Relaxed structures from a DFT study of an O vacancy near the interface of amorphous Al2O3 on bixbyite In2O3(001)

They can include metastable forms and reference structures, such as a clean host or a free molecule. Learned potentials proposed many of the starting structures, and made any amorphous part.

A reaction's end (Al44H2In48O137), relaxed in r2SCAN:
231
Lattice="10.1571 0 0 0 10.1571 0 0 0 26.5713" pbc="T T T"
O 9.48 3.214 0.029
O 6.431 3.994 0.083
O 3.813 9.387 0.289
O 1.902 4.53 0.363
In 2.591 7.719 0.98
In 0.151 9.8 1.122
In 5.213 0.499 1.245
In 7.776 2.662 1.159
In 0.004 4.922 1.17
In 7.574 7.704 1.17
In 2.658 2.744 1.276
In 5.313 5.387 1.277
O 9.245 1.219 2.083
O 6.261 9.049 2.109
O 4.164 3.973 2.218
O 1.129 6.427 2.155
O 3.958 6.744 2.307
O 1.679 9.134 2.4
O 3.616 1.282 2.526
O 8.662 4.098 2.504
O 6.756 6.294 2.519
O 9.032 8.623 2.466
O 6.437 1.689 2.603
O 1.307 3.608 2.691
In 7.775 0.093 3.343
In 2.617 5.216 3.334
In 9.93 2.639 3.715
In 0.442 7.74 3.692
In 5.474 7.723 3.681
In 4.888 2.646 3.777
In 2.632 0.124 4.009
In 7.756 5.202 4.095
O 3.966 8.701 4.746
O 1.327 1.681 4.829
O 6.419 3.645 4.832
O 9.072 6.783 4.807
O 6.75 9.159 4.844
O 8.707 1.237 4.874
O 3.635 4.118 4.899
O 1.704 6.334 4.889
O 6.291 6.417 5.236
O 1.224 9.088 5.212
O 4.073 1.312 5.267
O 9.19 4.008 5.27
In 0.141 0.479 6.236
In 2.67 2.69 6.231
In 7.76 2.679 6.247
In 5.201 4.88 6.248
In 0.146 5.559 6.239
In 2.659 7.759 6.226
In 7.737 7.762 6.216
In 5.213 9.958 6.21
O 6.317 1.354 7.193
O 1.267 4.035 7.222
O 4.097 6.431 7.207
O 9.172 9.104 7.175
O 3.641 9.196 7.537
O 1.714 1.268 7.579
O 9.111 1.721 7.65
O 6.796 4.125 7.568
O 8.734 6.353 7.554
O 6.411 8.746 7.621
O 4.018 3.649 7.678
O 1.344 6.796 7.661
In 7.749 0.161 8.394
In 2.694 5.235 8.442
In 4.876 7.787 8.738
In 9.962 7.785 8.746
In 0.507 2.695 8.761
In 5.587 2.717 8.783
In 2.706 0.178 9.092
In 7.789 5.245 9.089
O 6.44 6.834 9.832
O 4.045 1.75 9.948
O 9.151 3.684 9.876
O 1.346 8.77 9.867
O 8.73 9.225 9.933
O 6.832 1.296 9.955
O 1.742 4.137 10.015
O 3.669 6.366 9.991
O 6.402 4.069 10.339
O 9.22 6.45 10.341
O 4.119 9.159 10.309
O 1.289 1.386 10.36
In 0.13 10.017 11.242
In 5.246 0.538 11.289
In 2.711 2.709 11.339
In 7.85 2.729 11.273
In 0.186 4.907 11.294
In 5.301 5.64 11.281
In 2.704 7.821 11.253
In 7.747 7.801 11.252
O 4.18 4.082 12.206
O 6.306 9.151 12.245
O 1.286 6.437 12.347
O 9.273 1.397 12.4
O 6.504 1.818 12.639
O 6.845 6.39 12.623
O 9.108 8.785 12.627
O 1.681 9.194 12.609
O 8.855 4.13 12.675
O 4.055 6.971 12.734
O 1.477 3.671 12.845
O 3.689 1.356 12.857
In 7.749 0.159 13.383
In 2.812 5.324 13.399
In 0.4 7.755 13.736
In 5.024 2.823 13.768
In 10.096 2.747 13.941
In 5.559 7.837 13.916
In 2.577 0.066 14.133
In 7.974 5.356 14.14
O 4.147 4.515 14.872
O 8.988 7.01 14.925
O 7.003 9.062 14.877
O 6.825 3.66 15.007
O 8.809 1.179 15.195
O 1.299 1.438 15.22
O 5.826 1.418 15.241
O 4.1 9.298 15.188
O 2.148 6.284 15.253
O 6.25 6.319 15.285
O 9.457 4.155 15.419
O 1.124 8.915 15.397
Al 7.365 2.092 15.73
Al 7.984 8.1 15.906
Al 0.052 0.188 16.108
Al 5.915 4.792 16.057
Al 4.768 0.427 16.183
Al 3.18 5.051 16.31
O 1.76 3.962 16.532
Al 1.732 7.429 16.567
Al 0.183 4.837 16.757
O 3.64 1.632 16.912
Al 1.938 2.172 16.869
O 9.142 9.08 16.909
O 4.686 4.183 17.175
O 7.452 4.921 17.301
O 0.252 6.555 17.266
O 7.046 7.695 17.356
O 7.473 2.102 17.516
O 5.748 10.044 17.51
O 0.635 1.109 17.578
O 3.138 6.383 17.553
O 1.456 8.625 17.916
Al 8.061 3.584 18.301
Al 7.429 6.325 18.316
Al 9.865 8.111 18.297
Al 4.114 2.998 18.37
O 9.822 4.03 18.386
Al 5.901 8.513 18.421
Al 6.709 0.886 18.657
O 2.349 2.812 18.688
O 4.264 8.289 19.041
Al 3.939 6.358 19.189
O 5.905 6.427 19.195
Al 2.58 8.686 19.212
Al 0.784 0.697 19.294
O 5.133 1.74 19.376
O 8.732 6.958 19.387
Al 1.041 3.624 19.529
O 4.208 4.468 19.575
O 6.832 9.443 19.592
O 9.781 9.478 19.633
O 2.517 0.204 19.736
O 6.991 3.841 19.652
O 7.801 1.41 20.082
O 2.162 7.257 20.07
O 0.309 2.148 20.252
Al 4.258 0.512 20.543
Al 5.976 5.131 20.482
O 1.806 4.765 20.666
Al 8.262 9.802 20.681
H 2.963 1.818 20.854
Al 6.455 2.498 20.86
O 4.308 6.201 21.174
Al 8.434 6.796 21.191
Al 3.652 4.431 21.307
H 3.412 2.073 21.421
Al 1.447 6.377 21.377
Al 9.193 2.213 21.561
O 7.221 5.661 21.628
O 5.532 1.1 21.714
O 5.421 3.851 21.657
O 3.76 9.34 21.74
O 7.808 8.364 21.782
O 9.927 6.165 21.918
O 9.176 0.487 22.049
O 7.691 2.898 22.099
Al 3.978 7.595 22.214
O 0.076 3.372 22.544
O 3.018 3.572 22.635
O 2.338 7.173 22.736
O 1.513 0.94 22.884
Al 1.627 2.738 23.095
Al 6.836 4.16 23.081
Al 2.959 10.094 23.142
Al 9.852 4.963 23.342
Al 0.003 0.02 23.43
Al 6.886 8.271 23.357
Al 5.709 1.143 23.481
O 5.169 7.707 23.498
O 0.063 8.492 23.897
O 6.878 9.994 23.974
O 4.09 0.84 24.091
O 6.084 2.708 24.131
O 8.344 4.663 24.114
O 6.039 5.363 24.105
O 0.912 5.734 24.395
O 7.899 7.337 24.413
Al 1.693 7.61 24.502
O 2.441 9.271 24.548
O 9.466 1.015 24.777
O 1.52 3.122 24.777
Al 4.775 6.28 24.92
O 4.055 4.528 25.344
Al 2.282 4.842 25.282
Al 7.407 5.756 25.256
Al 7.882 0.327 25.392
O 3.072 6.73 25.367
Al 9.379 7.753 25.402
Al 5.204 3.197 25.59
Al 3.16 0.401 25.733
Al 0.356 2.19 25.706
O 0.848 7.951 26.233
O 5.971 6.672 26.261
O 8.579 9.126 26.301
O 4.131 1.939 26.398
O 1.523 1.072 26.529
O 6.857 1.164 26.476
O 8.739 6.304 26.506

A reaction's end (Al44H2In48O137), relaxed in r2SCAN:
231
Lattice="10.1571 0 0 0 10.1571 0 0 0 26.5713" pbc="T T T"
O 9.541 3.204 0.069
O 6.486 3.989 0.147
O 3.819 9.405 0.315
O 1.96 4.63 0.377
In 2.608 7.73 0.961
In 0.031 4.946 1.124
In 0.179 9.807 1.089
In 5.212 0.53 1.25
In 7.815 2.662 1.167
In 2.679 2.783 1.213
In 5.281 5.391 1.215
In 7.564 7.719 1.154
O 9.269 1.213 2.111
O 6.259 9.068 2.131
O 4.167 4.002 2.244
O 1.123 6.438 2.177
O 3.955 6.76 2.313
O 1.682 9.147 2.429
O 3.614 1.314 2.543
O 8.697 4.114 2.518
O 6.734 6.3 2.517
O 9.03 8.635 2.479
O 6.45 1.699 2.639
O 1.334 3.597 2.682
In 7.782 0.097 3.334
In 2.611 5.222 3.309
In 9.941 2.653 3.699
In 5.476 7.728 3.661
In 0.44 7.758 3.682
In 4.879 2.659 3.769
In 2.63 0.14 4
In 7.75 5.213 4.073
O 1.319 1.69 4.845
O 6.41 3.658 4.837
O 9.07 6.794 4.815
O 3.973 8.706 4.753
O 8.708 1.25 4.879
O 3.623 4.128 4.911
O 1.705 6.34 4.892
O 6.755 9.166 4.856
O 6.287 6.426 5.241
O 1.225 9.099 5.227
O 4.067 1.318 5.282
O 9.18 4.019 5.276
In 0.131 0.489 6.237
In 2.662 2.697 6.232
In 7.753 2.685 6.24
In 5.193 4.884 6.244
In 0.136 5.573 6.233
In 2.654 7.763 6.222
In 7.728 7.768 6.218
In 5.208 9.956 6.208
O 6.315 1.353 7.187
O 1.253 4.043 7.215
O 4.086 6.433 7.203
O 9.162 9.112 7.18
O 3.628 9.198 7.543
O 1.703 1.275 7.589
O 6.784 4.125 7.565
O 8.718 6.36 7.56
O 6.396 8.747 7.628
O 9.101 1.725 7.653
O 4.009 3.655 7.679
O 1.323 6.81 7.657
In 7.738 0.162 8.409
In 2.675 5.243 8.442
In 0.492 2.7 8.771
In 5.567 2.71 8.784
In 4.856 7.791 8.755
In 9.945 7.79 8.765
In 2.682 0.171 9.107
In 7.764 5.252 9.097
O 6.42 6.839 9.843
O 6.795 1.293 9.946
O 4.017 1.739 9.933
O 9.119 3.678 9.869
O 1.332 8.766 9.886
O 8.725 9.224 9.941
O 1.714 4.131 9.989
O 3.636 6.387 9.968
O 6.373 4.075 10.313
O 9.195 6.444 10.334
O 4.098 9.163 10.315
O 1.261 1.374 10.361
In 5.203 0.544 11.329
In 2.688 2.694 11.348
In 7.799 2.728 11.28
In 0.149 4.896 11.302
In 5.263 5.627 11.288
In 2.694 7.836 11.298
In 7.738 7.806 11.285
In 0.132 10.006 11.306
O 4.149 4.052 12.161
O 6.297 9.151 12.234
O 1.25 6.448 12.325
O 9.198 1.392 12.37
O 6.439 1.833 12.63
O 8.772 4.139 12.649
O 6.823 6.385 12.618
O 9.118 8.778 12.646
O 4.05 6.902 12.684
O 1.709 9.214 12.661
O 3.646 1.331 12.849
O 1.378 3.672 12.758
In 7.697 0.155 13.418
In 2.75 5.295 13.374
In 4.954 2.777 13.846
In 0.44 7.759 13.799
In 10.01 2.76 13.923
In 5.536 7.768 13.941
In 7.907 5.347 14.165
In 2.593 0.096 14.282
O 3.897 4.326 14.799
O 8.968 7.011 14.895
O 7.015 8.992 14.875
O 4.191 9.075 15.014
O 1.105 1.464 15.085
O 6.764 3.609 15.067
O 8.723 1.157 15.18
O 5.839 1.29 15.193
O 2.146 6.341 15.211
O 6.133 6.18 15.269
O 9.389 4.207 15.357
O 1.141 8.954 15.429
Al 7.301 2.042 15.766
Al 8.052 8.126 15.938
Al 0.024 0.23 16.091
Al 4.819 0.189 16.08
Al 6.052 4.753 16.249
O 3.374 1.196 16.278
Al 3.133 4.982 16.273
O 1.669 3.941 16.386
Al 1.759 7.396 16.627
Al 1.956 2.155 16.72
Al 0.135 4.842 16.717
O 9.182 9.113 16.924
O 4.67 4.073 17.116
O 0.223 6.571 17.225
O 7.118 7.643 17.337
O 7.513 4.916 17.366
O 0.653 1.152 17.532
O 7.424 2.11 17.527
O 5.696 9.961 17.531
O 3.02 6.252 17.565
O 1.53 8.62 17.97
O 9.85 4.012 18.34
Al 9.936 8.172 18.338
O 2.464 2.859 18.442
Al 8.086 3.531 18.388
Al 7.606 6.351 18.38
Al 5.956 8.401 18.521
Al 4.2 3.228 18.613
Al 6.633 0.873 18.671
O 4.242 8.161 18.935
Al 0.803 0.755 19.262
O 5.163 1.839 19.318
Al 3.678 6.419 19.278
Al 2.667 8.815 19.297
Al 1.149 3.623 19.409
O 6.197 6.639 19.356
O 8.912 6.996 19.43
O 4.342 4.712 19.558
O 6.931 9.461 19.553
O 9.823 9.556 19.627
O 2.517 0.348 19.747
O 7.025 3.972 19.698
O 7.819 1.496 20.027
O 2.172 7.321 20.09
O 0.381 2.22 20.218
O 1.887 4.803 20.51
H 3.458 2.762 20.621
Al 5.987 5.333 20.567
Al 8.297 9.885 20.662
Al 4.024 1.039 20.754
Al 6.55 2.597 20.871
O 4.339 6.295 21.197
Al 8.517 6.846 21.222
Al 3.705 4.32 21.323
Al 1.533 6.347 21.394
Al 9.321 2.306 21.595
O 5.611 1.237 21.711
O 5.487 3.947 21.698
O 7.289 5.739 21.74
O 3.777 9.378 21.715
O 7.888 8.424 21.793
O 10.009 6.182 21.946
O 9.21 0.569 22.04
H 3.2 1.526 22.078
O 7.801 2.991 22.094
Al 3.999 7.688 22.24
O 0.192 3.448 22.568
O 2.364 7.192 22.747
O 2.918 4.112 22.864
Al 2.994 0.149 23.053
Al 1.77 2.843 23.126
Al 6.913 4.232 23.079
O 1.415 1.053 23.151
Al 6.936 8.293 23.343
Al 9.928 5.019 23.379
Al 10.12 0.084 23.472
Al 5.76 1.189 23.468
O 5.223 7.714 23.531
O 0.091 8.557 23.942
O 6.911 10.013 23.979
O 4.185 0.862 24.169
O 6.16 2.743 24.156
O 8.418 4.695 24.154
O 6.091 5.365 24.177
O 7.946 7.369 24.43
Al 1.753 7.688 24.442
O 0.889 5.859 24.503
O 2.541 9.31 24.457
O 9.415 1.043 24.844
O 1.569 3.198 24.835
Al 4.838 6.362 24.91
Al 2.347 4.906 25.256
Al 7.476 5.793 25.259
Al 7.868 0.319 25.42
O 3.115 6.783 25.364
Al 9.442 7.768 25.406
O 4.143 4.605 25.523
Al 5.272 3.229 25.605
Al 3.207 0.378 25.682
Al 0.389 2.202 25.672
O 6.033 6.729 26.293
O 0.888 8.078 26.29
O 8.585 9.12 26.331
O 4.174 1.974 26.435
O 1.551 1.09 26.529
O 6.873 1.15 26.537
O 8.789 6.329 26.538

A reaction's end (Al44In48O137), relaxed in r2SCAN:
229
Lattice="10.1571 0 0 0 10.1571 0 0 0 26.5713" pbc="T T T"
O 9.577 3.221 0.001
O 6.496 4.02 0.133
O 1.953 4.55 0.275
O 3.862 9.452 0.335
In 2.651 7.755 0.941
In 7.861 2.687 1.132
In 0.069 4.961 1.079
In 7.591 7.744 1.139
In 0.202 9.823 1.069
In 2.697 2.798 1.223
In 5.322 5.424 1.232
In 5.269 0.56 1.25
O 9.303 1.235 2.095
O 1.177 6.439 2.143
O 6.297 9.089 2.129
O 4.191 4.028 2.231
O 3.989 6.786 2.318
O 1.709 9.162 2.412
O 3.647 1.335 2.542
O 8.732 4.133 2.487
O 6.773 6.328 2.515
O 9.061 8.652 2.467
O 6.489 1.73 2.627
O 1.36 3.63 2.675
In 7.815 0.116 3.325
In 2.643 5.243 3.311
In 9.968 2.672 3.684
In 0.47 7.762 3.656
In 5.506 7.751 3.662
In 4.905 2.675 3.763
In 2.653 0.152 3.989
In 7.779 5.224 4.058
O 1.341 1.703 4.834
O 6.434 3.675 4.827
O 9.096 6.808 4.803
O 3.995 8.719 4.753
O 8.734 1.266 4.868
O 3.647 4.139 4.906
O 1.723 6.354 4.881
O 6.781 9.184 4.851
O 6.309 6.436 5.234
O 1.243 9.11 5.212
O 4.088 1.331 5.277
O 9.2 4.031 5.261
In 0.148 0.496 6.226
In 2.679 2.705 6.227
In 7.771 2.695 6.231
In 5.213 4.897 6.241
In 0.151 5.584 6.225
In 2.667 7.776 6.217
In 7.747 7.777 6.211
In 5.223 9.964 6.206
O 6.332 1.361 7.179
O 1.263 4.049 7.21
O 4.095 6.44 7.199
O 9.178 9.118 7.177
O 3.638 9.206 7.544
O 1.714 1.28 7.585
O 9.112 1.729 7.644
O 6.796 4.127 7.559
O 8.727 6.362 7.554
O 6.406 8.75 7.624
O 4.02 3.663 7.674
O 1.334 6.817 7.65
In 7.75 0.165 8.404
In 2.681 5.245 8.438
In 0.498 2.702 8.767
In 5.571 2.706 8.777
In 4.862 7.795 8.755
In 9.949 7.788 8.764
In 2.678 0.168 9.108
In 7.768 5.251 9.094
O 6.419 6.833 9.839
O 6.794 1.286 9.939
O 4.015 1.738 9.931
O 9.119 3.671 9.868
O 1.33 8.76 9.891
O 8.725 9.218 9.94
O 1.715 4.13 9.989
O 3.635 6.385 9.968
O 6.368 4.07 10.307
O 9.197 6.439 10.333
O 4.09 9.156 10.319
O 1.253 1.366 10.361
In 5.197 0.538 11.325
In 7.792 2.718 11.276
In 0.146 4.887 11.307
In 5.255 5.616 11.284
In 2.684 7.825 11.305
In 7.735 7.797 11.286
In 0.124 9.996 11.313
In 2.681 2.687 11.35
O 4.139 4.045 12.175
O 6.289 9.141 12.229
O 1.24 6.437 12.345
O 9.185 1.377 12.376
O 6.427 1.824 12.622
O 8.762 4.125 12.643
O 6.811 6.371 12.611
O 4.033 6.885 12.687
O 9.106 8.767 12.655
O 1.69 9.197 12.671
O 3.627 1.318 12.847
O 1.371 3.659 12.766
In 7.679 0.142 13.426
In 2.739 5.283 13.395
In 4.935 2.762 13.842
In 0.421 7.743 13.823
In 9.996 2.737 13.922
In 5.52 7.757 13.929
In 7.891 5.323 14.159
In 2.566 0.082 14.287
O 3.892 4.318 14.828
O 8.939 6.988 14.895
O 6.985 8.973 14.876
O 4.169 9.059 15
O 1.071 1.434 15.094
O 6.735 3.585 15.066
O 8.69 1.132 15.198
O 5.815 1.268 15.174
O 2.118 6.304 15.248
O 9.371 4.179 15.345
O 6.13 6.173 15.262
O 1.129 8.925 15.46
Al 7.266 2.016 15.78
Al 8.002 8.085 15.939
Al 4.791 0.174 16.062
Al 10.143 0.183 16.099
Al 6.008 4.739 16.227
O 3.353 1.186 16.263
Al 3.097 4.973 16.298
O 1.647 3.905 16.442
Al 1.922 2.104 16.74
Al 0.086 4.791 16.732
Al 1.731 7.343 16.687
O 9.14 9.062 16.918
O 4.645 4.087 17.145
O 0.18 6.512 17.239
O 7.46 4.879 17.357
O 7.061 7.632 17.351
O 0.623 1.087 17.538
O 7.335 2.081 17.546
O 5.654 9.965 17.522
O 3.04 6.24 17.596
O 1.44 8.529 18.047
O 9.77 3.938 18.316
Al 9.841 8.095 18.343
Al 8.001 3.502 18.401
Al 7.474 6.302 18.382
O 2.44 2.761 18.482
Al 5.865 8.404 18.488
Al 4.155 3.214 18.581
Al 6.545 0.848 18.706
O 4.17 8.216 18.941
O 5.961 6.496 19.216
Al 0.719 0.668 19.271
Al 3.788 6.416 19.32
O 5.033 1.824 19.365
Al 1.062 3.53 19.377
O 8.787 6.929 19.428
Al 2.565 8.712 19.38
O 6.826 9.412 19.579
O 9.716 9.488 19.621
O 6.911 3.927 19.703
O 4.208 4.583 19.693
O 2.403 0.26 19.803
O 7.713 1.447 20.045
O 0.257 2.145 20.176
O 2.225 7.185 20.196
O 1.792 4.641 20.48
Al 5.889 5.314 20.628
Al 8.221 9.831 20.667
Al 3.913 1.043 20.776
Al 6.475 2.571 20.898
O 4.46 6.43 21.165
Al 8.556 6.782 21.247
Al 3.579 4.017 21.367
Al 9.256 2.267 21.584
Al 1.683 6.127 21.558
O 5.539 1.219 21.734
O 7.285 5.686 21.698
O 5.4 3.921 21.77
O 7.878 8.368 21.797
O 3.731 9.496 21.774
O 9.157 0.533 22.032
O 10.058 6.128 21.969
O 7.744 2.963 22.093
Al 4.016 7.744 22.22
O 0.133 3.384 22.559
O 2.624 4.577 22.795
O 2.404 7.297 22.805
Al 1.804 2.868 22.911
O 1.482 1.006 22.95
Al 6.907 4.226 23.088
Al 2.946 0.048 23.179
Al 0 0.079 23.408
Al 9.934 4.979 23.388
Al 6.938 8.302 23.352
Al 5.737 1.194 23.479
O 5.215 7.771 23.544
O 0.111 8.566 23.937
O 6.907 10.031 23.981
O 4.119 0.931 24.137
O 6.159 2.741 24.168
O 8.411 4.685 24.152
O 6.105 5.403 24.153
O 7.954 7.378 24.431
O 0.859 5.869 24.534
Al 1.756 7.693 24.485
O 2.497 9.348 24.606
O 1.659 3.138 24.672
O 9.488 1.049 24.793
Al 4.833 6.377 24.893
Al 2.351 4.876 25.151
Al 7.479 5.802 25.254
Al 7.919 0.35 25.386
O 4.139 4.6 25.41
O 3.124 6.804 25.407
Al 9.454 7.772 25.392
Al 0.454 2.238 25.604
Al 5.279 3.257 25.602
Al 3.22 0.454 25.744
O 6.031 6.739 26.286
O 0.881 8.078 26.31
O 8.608 9.143 26.308
O 4.215 1.996 26.442
O 1.585 1.148 26.537
O 6.929 1.173 26.52
O 8.792 6.338 26.535
